Relaxed structures from a DFT study of BBB adsorbed on Ir(111)

They can include metastable forms and reference structures, such as a clean host or a free molecule. Learned potentials proposed many of the starting structures, and made any amorphous part.

A slab (B3Ir96), relaxed in rev-vdW-DF2 with the first 64 atoms held:
99
Lattice="10.9144 0 0 -5.4572 9.4522 0 0 0 25" pbc="T T F"
Ir 1.364 0.788 6
Ir 4.093 0.788 6
Ir 6.822 0.788 6
Ir 9.55 0.788 6
Ir 0 3.151 6
Ir 2.729 3.151 6
Ir 5.457 3.151 6
Ir 8.186 3.151 6
Ir -1.364 5.514 6
Ir 1.364 5.514 6
Ir 4.093 5.514 6
Ir 6.822 5.514 6
Ir -2.729 7.877 6
Ir 0 7.877 6
Ir 2.729 7.877 6
Ir 5.457 7.877 6
Ir 0 0 8.228
Ir 2.729 0 8.228
Ir 5.457 0 8.228
Ir 8.186 0 8.228
Ir -1.364 2.363 8.228
Ir 1.364 2.363 8.228
Ir 4.093 2.363 8.228
Ir 6.822 2.363 8.228
Ir -2.729 4.726 8.228
Ir 0 4.726 8.228
Ir 2.729 4.726 8.228
Ir 5.457 4.726 8.228
Ir -4.093 7.089 8.228
Ir -1.364 7.089 8.228
Ir 1.364 7.089 8.228
Ir 4.093 7.089 8.228
Ir 0 1.575 10.456
Ir 2.729 1.575 10.456
Ir 5.457 1.575 10.456
Ir 8.186 1.575 10.456
Ir -1.364 3.938 10.456
Ir 1.364 3.938 10.456
Ir 4.093 3.938 10.456
Ir 6.822 3.938 10.456
Ir -2.729 6.301 10.456
Ir 0 6.301 10.456
Ir 2.729 6.301 10.456
Ir 5.457 6.301 10.456
Ir -4.093 8.665 10.456
Ir -1.364 8.665 10.456
Ir 1.364 8.665 10.456
Ir 4.093 8.665 10.456
Ir 1.364 0.788 12.684
Ir 4.093 0.788 12.684
Ir 6.822 0.788 12.684
Ir 9.55 0.788 12.684
Ir 0 3.151 12.684
Ir 2.729 3.151 12.684
Ir 5.457 3.151 12.684
Ir 8.186 3.151 12.684
Ir -1.364 5.514 12.684
Ir 1.364 5.514 12.684
Ir 4.093 5.514 12.684
Ir 6.822 5.514 12.684
Ir -2.729 7.877 12.684
Ir 0 7.877 12.684
Ir 2.729 7.877 12.684
Ir 5.457 7.877 12.684
Ir 5.47 0.006 14.911
Ir 8.191 0.013 14.907
Ir 1.373 2.357 14.9
Ir 4.11 2.362 14.897
Ir 6.829 2.37 14.893
Ir 9.548 2.364 14.9
Ir -0.009 4.715 14.907
Ir 2.732 4.722 14.896
Ir 5.466 4.721 14.892
Ir 8.184 4.716 14.893
Ir -4.084 7.075 14.897
Ir -1.364 7.075 14.911
Ir 1.36 7.092 14.898
Ir 4.098 7.088 14.896
Ir -5.448 9.447 14.9
Ir -2.715 9.444 14.889
Ir 0.069 1.536 17.087
Ir 2.751 1.558 17.083
Ir 1.398 3.93 17.081
Ir 4.071 3.948 17.07
Ir 0.041 6.299 17.074
Ir 2.741 6.294 17.075
Ir 5.438 6.316 17.07
Ir 1.387 8.63 17.074
Ir 4.117 8.64 17.081
Ir -4.067 8.654 17.083
Ir -1.35 8.656 17.086
Ir 5.409 1.529 17.187
Ir 8.289 1.489 17.182
Ir -1.238 3.892 17.182
Ir 6.742 3.984 17.175
Ir -2.713 6.367 17.187
B 6.797 2.214 18.451
B -2.612 4.822 18.451
B 8.192 3.147 18.605

A slab (B3Ir96), relaxed in rev-vdW-DF2 with the first 64 atoms held:
99
Lattice="10.9144 0 0 -5.4572 9.4522 0 0 0 25" pbc="T T F"
Ir 1.364 0.788 6
Ir 4.093 0.788 6
Ir 6.822 0.788 6
Ir 9.55 0.788 6
Ir 0 3.151 6
Ir 2.729 3.151 6
Ir 5.457 3.151 6
Ir 8.186 3.151 6
Ir -1.364 5.514 6
Ir 1.364 5.514 6
Ir 4.093 5.514 6
Ir 6.822 5.514 6
Ir -2.729 7.877 6
Ir 0 7.877 6
Ir 2.729 7.877 6
Ir 5.457 7.877 6
Ir 0 0 8.228
Ir 2.729 0 8.228
Ir 5.457 0 8.228
Ir 8.186 0 8.228
Ir -1.364 2.363 8.228
Ir 1.364 2.363 8.228
Ir 4.093 2.363 8.228
Ir 6.822 2.363 8.228
Ir -2.729 4.726 8.228
Ir 0 4.726 8.228
Ir 2.729 4.726 8.228
Ir 5.457 4.726 8.228
Ir -4.093 7.089 8.228
Ir -1.364 7.089 8.228
Ir 1.364 7.089 8.228
Ir 4.093 7.089 8.228
Ir 0 1.575 10.456
Ir 2.729 1.575 10.456
Ir 5.457 1.575 10.456
Ir 8.186 1.575 10.456
Ir -1.364 3.938 10.456
Ir 1.364 3.938 10.456
Ir 4.093 3.938 10.456
Ir 6.822 3.938 10.456
Ir -2.729 6.301 10.456
Ir 0 6.301 10.456
Ir 2.729 6.301 10.456
Ir 5.457 6.301 10.456
Ir -4.093 8.665 10.456
Ir -1.364 8.665 10.456
Ir 1.364 8.665 10.456
Ir 4.093 8.665 10.456
Ir 1.364 0.788 12.684
Ir 4.093 0.788 12.684
Ir 6.822 0.788 12.684
Ir 9.55 0.788 12.684
Ir 0 3.151 12.684
Ir 2.729 3.151 12.684
Ir 5.457 3.151 12.684
Ir 8.186 3.151 12.684
Ir -1.364 5.514 12.684
Ir 1.364 5.514 12.684
Ir 4.093 5.514 12.684
Ir 6.822 5.514 12.684
Ir -2.729 7.877 12.684
Ir 0 7.877 12.684
Ir 2.729 7.877 12.684
Ir 5.457 7.877 12.684
Ir -1.357 2.371 14.902
Ir 1.369 2.37 14.899
Ir 4.092 2.363 14.892
Ir 6.832 2.364 14.894
Ir -2.716 4.733 14.908
Ir 0.002 4.727 14.88
Ir 2.726 4.729 14.91
Ir 5.46 4.726 14.907
Ir -1.37 7.074 14.913
Ir 1.372 7.069 14.914
Ir 4.099 7.082 14.882
Ir 6.816 7.085 14.881
Ir -5.455 9.447 14.899
Ir -2.732 9.445 14.899
Ir 0.004 9.438 14.897
Ir 2.735 9.443 14.895
Ir 0.018 1.528 17.073
Ir 2.741 1.56 17.079
Ir 5.475 1.566 17.077
Ir 8.204 1.558 17.072
Ir 4.137 3.904 17.085
Ir 6.807 3.909 17.079
Ir 5.468 6.292 17.072
Ir -4.086 8.638 17.076
Ir 4.096 8.638 17.072
Ir -1.367 8.709 17.078
Ir 1.383 8.701 17.08
Ir -1.365 3.835 17.202
Ir 1.407 3.844 17.197
Ir -2.76 6.322 17.205
Ir 2.778 6.31 17.198
Ir 0.003 6.423 17.216
B -1.515 5.481 18.504
B 1.523 5.499 18.511
B 0.014 4.756 18.608
